Relaxed point defects in CoFe2 (I4/mmm)

Each is one defect in a periodic cell, named by the atoms that it adds and removes. Nearby atoms may have rearranged, and its site needn't be the most stable one. Unless it was free, the lattice is the bulk crystal's, which may come from another functional.

One interstitial H atom (Co5Fe10H, net moment 37.4 μB), relaxed in r2SCAN with the lattice free:
16
Lattice="4.2796 -1.4265 -4.3111 1.4265 4.2796 -4.3112 1.4265 4.2796 4.3111" pbc="T T T"
H 4.248 2.866 -6.476
Co 4.25 1.439 -4.316
Co 4.246 4.292 -4.316
Fe 2.822 0.073 -2.934
Fe 2.829 2.871 -2.91
Fe 5.667 2.861 -2.91
Fe 2.821 5.719 -2.916
Fe 5.674 5.658 -2.934
Fe 1.395 1.439 -1.413
Fe 4.243 1.447 -1.419
Fe 1.455 4.292 -1.395
Fe 4.253 4.285 -1.419
Fe 4.187 7.146 -1.395
Co 2.821 2.864 -0.014
Co 5.674 2.868 -0.014
Co 2.821 5.719 -0.009
